Relaxed structures: Pmc21 ScAlN2(110) [wurtzite (10-10)] on Fm-3m CdO(100)

2 cells of ScAlN2(110) on 6 of CdO(100), with [1-10] along [011]; the film is strained by +1.2% and −1.9% in the plane and +0.7% along its normal. The learned potential PET-MAD placed the film on the substrate, for up to three pairs of terminations. DFT then relaxed up to 6 Å on each side of the interface, with the rest of the substrate held and the rest of the film rigid, and the same atoms of each slab alone.

The interface (28 Al, 60 Cd, 56 N, 60 O and 28 Sc atoms), relaxed in r2SCAN+rVV10:
232
Lattice="6.6548 0 0 0 9.9822 0 0 0 56" pbc="T T F"
Cd 1.665 1.662 6.993
Cd 4.992 1.662 6.993
O 0 3.326 6.986
O 3.327 3.326 6.986
Cd 1.665 4.989 6.993
Cd 4.992 4.989 6.993
O 0 6.654 6.986
O 3.327 6.654 6.986
Cd 1.665 8.317 6.993
Cd 4.992 8.317 6.993
O 0 9.981 6.986
O 3.327 9.981 6.986
O 1.66 1.662 9.329
O 4.987 1.662 9.329
Cd 3.325 3.325 9.317
Cd 6.652 3.325 9.317
O 1.66 4.989 9.329
O 4.987 4.989 9.329
Cd 3.325 6.652 9.317
Cd 6.652 6.652 9.317
O 1.66 8.317 9.329
O 4.987 8.317 9.329
Cd 3.325 9.98 9.317
Cd 6.652 9.98 9.317
O 0 0 11.657
O 3.327 0 11.657
Cd 1.664 1.664 11.657
Cd 4.991 1.664 11.657
O 0 3.327 11.657
O 3.327 3.327 11.657
Cd 1.664 4.991 11.657
Cd 4.991 4.991 11.657
O 0 6.655 11.657
O 3.327 6.655 11.657
Cd 1.664 8.319 11.657
Cd 4.991 8.319 11.657
Cd 0 0 14.01
Cd 3.327 0 14.01
O 1.664 1.664 14.01
O 4.991 1.664 14.01
Cd 0 3.327 14.01
Cd 3.327 3.327 14.01
O 1.664 4.991 14.01
O 4.991 4.991 14.01
Cd 0 6.655 14.01
Cd 3.327 6.655 14.01
O 1.664 8.319 14.01
O 4.991 8.319 14.01
O 0 0 16.363
O 3.327 0 16.363
Cd 1.664 1.664 16.363
Cd 4.991 1.664 16.363
O 0 3.327 16.363
O 3.327 3.327 16.363
Cd 1.664 4.991 16.363
Cd 4.991 4.991 16.363
O 0 6.655 16.363
O 3.327 6.655 16.363
Cd 1.664 8.319 16.363
Cd 4.991 8.319 16.363
Cd 0 0 18.716
Cd 3.327 0 18.716
O 1.664 1.664 18.716
O 4.991 1.664 18.716
Cd 0 3.327 18.716
Cd 3.327 3.327 18.716
O 1.664 4.991 18.716
O 4.991 4.991 18.716
Cd 0 6.655 18.716
Cd 3.327 6.655 18.716
O 1.664 8.319 18.716
O 4.991 8.319 18.716
O 0 0 21.069
O 3.327 0 21.069
Cd 1.664 1.664 21.069
Cd 4.991 1.664 21.069
O 0 3.327 21.069
O 3.327 3.327 21.069
Cd 1.664 4.991 21.069
Cd 4.991 4.991 21.069
O 0 6.655 21.069
O 3.327 6.655 21.069
Cd 1.664 8.319 21.069
Cd 4.991 8.319 21.069
Cd 0 0 23.421
Cd 3.327 0 23.421
O 1.664 1.664 23.421
O 4.991 1.664 23.421
Cd 0 3.327 23.421
Cd 3.327 3.327 23.421
O 1.664 4.991 23.421
O 4.991 4.991 23.421
Cd 0 6.655 23.421
Cd 3.327 6.655 23.421
O 1.664 8.319 23.421
O 4.991 8.319 23.421
Cd 1.652 1.628 25.63
Cd 5.041 1.633 25.598
O 0.002 3.479 25.704
O 3.358 3.465 25.669
O 3.342 9.864 25.721
O 6.653 9.861 25.718
Cd 4.987 5.036 25.794
Cd 4.993 8.319 25.832
Cd 1.661 5.028 25.878
Cd 1.629 8.337 25.955
O 3.329 6.678 26.19
O 6.573 6.663 26.303
O 5.039 1.634 27.698
O 1.704 1.705 27.753
Cd 3.437 3.143 27.927
Cd 0.075 3.191 28.033
Cd 3.432 0.175 28.078
O 1.829 4.659 28.288
Cd 0.059 0.292 28.412
O 1.754 8.66 28.377
Cd 2.9 6.702 28.452
Cd 6.198 6.683 28.521
O 5.057 4.4 28.732
O 5.007 8.652 28.869
Sc 2.112 4.396 30.339
N 5.678 1.041 30.463
Al 5.432 4.403 30.523
Sc 2.125 9.034 30.456
N 2.143 1.135 30.588
N 5.713 6.232 30.586
N 2.155 6.465 30.618
Al 5.404 9.191 30.618
N 0.383 3.648 31.169
Al 0.521 1.738 31.334
Sc 3.936 1.694 31.401
N 0.369 8.657 31.396
N 3.864 3.921 31.495
Al 0.521 6.81 31.532
Sc 3.97 6.713 31.572
N 3.881 8.816 31.634
N 0.488 1.46 33.297
Sc 0.538 4.13 33.265
Sc 0.533 9.294 33.338
N 4.034 1.212 33.442
Al 3.904 4.295 33.417
N 0.485 6.295 33.356
N 4.026 6.164 33.525
Al 3.913 9.316 33.456
Al 5.549 1.827 34.324
N 5.465 3.7 34.254
Al 5.571 6.792 34.349
N 5.477 8.682 34.273
Sc 2.305 1.729 34.389
N 2.309 3.872 34.427
Sc 2.276 6.709 34.406
N 2.306 8.888 34.442
N 5.572 1.39 36.218
Sc 5.61 4.226 36.243
N 5.572 6.381 36.218
Sc 5.61 9.217 36.243
Al 2.344 4.313 36.325
Al 2.344 9.304 36.325
N 2.439 1.204 36.383
N 2.439 6.195 36.383
Al 3.98 1.811 37.24
N 3.88 3.684 37.18
Al 3.98 6.802 37.24
N 3.88 8.675 37.18
Sc 0.708 1.734 37.319
N 0.743 3.902 37.346
Sc 0.708 6.725 37.319
N 0.743 8.893 37.346
N 3.977 1.39 39.133
N 3.977 6.381 39.133
Sc 4.014 4.226 39.158
Al 0.749 4.313 39.24
Sc 4.014 9.217 39.158
Al 0.749 9.304 39.24
N 0.844 1.204 39.298
N 0.844 6.195 39.298
N 2.285 3.684 40.096
N 2.285 8.675 40.096
Sc 5.767 1.734 40.235
Al 2.385 1.811 40.155
Sc 5.767 6.725 40.235
Al 2.385 6.802 40.155
N 5.803 3.902 40.261
N 5.803 8.893 40.261
N 2.381 1.39 42.049
N 2.381 6.381 42.049
Sc 2.419 4.226 42.074
Sc 2.419 9.217 42.074
N 5.904 1.204 42.214
Al 5.809 4.313 42.156
N 5.904 6.195 42.214
Al 5.809 9.304 42.156
N 0.689 3.684 43.011
N 0.689 8.675 43.011
Al 0.79 1.811 43.071
Al 0.79 6.802 43.071
Sc 4.172 1.734 43.15
N 4.207 3.902 43.176
Sc 4.172 6.725 43.15
N 4.207 8.893 43.176
N 0.788 1.387 44.947
N 0.788 6.378 44.947
Sc 0.827 4.217 44.992
Sc 0.827 9.208 44.992
N 4.302 1.198 45.144
Al 4.216 4.3 45.072
N 4.302 6.189 45.144
Al 4.216 9.291 45.072
Al 5.868 1.825 45.94
N 5.752 3.691 45.936
Al 5.868 6.816 45.94
N 5.752 8.682 45.936
Sc 2.547 1.722 46.033
Sc 2.547 6.713 46.033
N 2.628 3.869 46.065
N 2.628 8.86 46.065
N 5.919 1.4 47.852
N 5.919 6.391 47.852
Sc 5.892 4.218 47.961
Al 2.63 4.253 48.02
Al 2.63 9.244 48.02
Sc 5.892 9.21 47.961
N 2.686 1.162 48.056
N 2.686 6.153 48.056
Al 4.267 1.929 48.487
Al 4.267 6.92 48.487
N 4.17 3.658 48.86
N 1.032 3.758 48.853
N 4.17 8.65 48.86
N 1.032 8.749 48.853
Sc 0.982 1.785 49.01
Sc 0.982 6.776 49.01

The strained slab of Pmc21 ScAlN2(110) [wurtzite (10-10)] alone (28 Al, 56 N and 28 Sc atoms), relaxed in r2SCAN+rVV10:
112
Lattice="6.6548 0 0 0 9.9822 0 0 0 32" pbc="T T F"
Sc 2.141 4.29 6.684
Sc 2.141 9.281 6.684
N 5.6 1.169 6.845
N 5.6 6.16 6.845
N 2.077 1.255 6.864
N 2.077 6.246 6.864
Al 5.505 4.428 7.205
Al 5.505 9.419 7.204
N 0.437 3.663 7.632
N 0.437 8.654 7.632
Sc 3.874 1.725 7.739
Al 0.484 1.769 7.68
Sc 3.874 6.716 7.739
Al 0.484 6.76 7.68
N 3.855 3.889 7.844
N 3.855 8.88 7.844
N 0.492 1.378 9.632
Sc 0.58 4.227 9.65
N 0.492 6.369 9.632
Sc 0.58 9.218 9.65
N 4.023 1.206 9.764
Al 3.909 4.33 9.752
N 4.023 6.197 9.764
Al 3.909 9.321 9.752
Al 5.56 1.815 10.62
N 5.477 3.705 10.551
Al 5.56 6.806 10.62
N 5.477 8.697 10.551
Sc 2.295 1.729 10.696
N 2.332 3.889 10.75
Sc 2.295 6.72 10.696
N 2.332 8.88 10.75
N 5.567 1.397 12.52
Sc 5.605 4.233 12.544
N 5.567 6.388 12.52
Sc 5.605 9.224 12.544
Al 2.34 4.321 12.627
Al 2.34 9.312 12.627
N 2.435 1.211 12.684
N 2.435 6.202 12.684
Al 3.975 1.818 13.541
N 3.875 3.691 13.482
Al 3.975 6.809 13.541
N 3.875 8.682 13.482
Sc 0.703 1.741 13.621
N 0.738 3.909 13.647
Sc 0.703 6.732 13.621
N 0.738 8.9 13.647
N 3.972 1.397 15.435
N 3.972 6.388 15.435
Sc 4.009 4.233 15.46
Al 0.744 4.321 15.542
Sc 4.009 9.224 15.46
Al 0.744 9.312 15.542
N 0.839 1.211 15.6
N 0.839 6.202 15.6
N 2.28 3.691 16.397
N 2.28 8.682 16.397
Sc 5.762 1.741 16.536
Al 2.38 1.818 16.457
Sc 5.762 6.732 16.536
Al 2.38 6.809 16.457
N 5.798 3.909 16.563
N 5.798 8.9 16.563
N 2.376 1.397 18.35
Sc 2.414 4.233 18.375
N 2.376 6.388 18.35
Sc 2.414 9.224 18.375
N 5.899 1.211 18.515
Al 5.804 4.321 18.457
N 5.899 6.202 18.515
Al 5.804 9.312 18.457
N 0.685 3.691 19.312
N 0.685 8.682 19.312
Al 0.785 1.818 19.372
Al 0.785 6.809 19.372
Sc 4.167 1.741 19.452
N 4.202 3.909 19.478
Sc 4.167 6.732 19.452
N 4.202 8.9 19.478
N 0.783 1.394 21.248
N 0.783 6.385 21.248
Sc 0.822 4.224 21.294
Sc 0.822 9.215 21.294
N 4.298 1.205 21.445
Al 4.212 4.307 21.374
N 4.298 6.196 21.445
Al 4.212 9.298 21.374
Al 5.864 1.833 22.241
N 5.748 3.698 22.238
Al 5.864 6.824 22.241
N 5.748 8.689 22.238
Sc 2.542 1.729 22.334
Sc 2.542 6.72 22.334
N 2.624 3.876 22.367
N 2.624 8.867 22.367
N 5.914 1.407 24.153
N 5.914 6.398 24.153
Sc 5.887 4.226 24.262
Al 2.625 4.261 24.322
Sc 5.887 9.217 24.262
Al 2.625 9.252 24.322
N 2.681 1.169 24.358
N 2.681 6.16 24.358
Al 4.262 1.936 24.788
Al 4.262 6.927 24.788
N 4.165 3.666 25.161
N 1.028 3.765 25.154
N 4.165 8.657 25.161
N 1.028 8.756 25.154
Sc 0.977 1.792 25.311
Sc 0.977 6.784 25.311
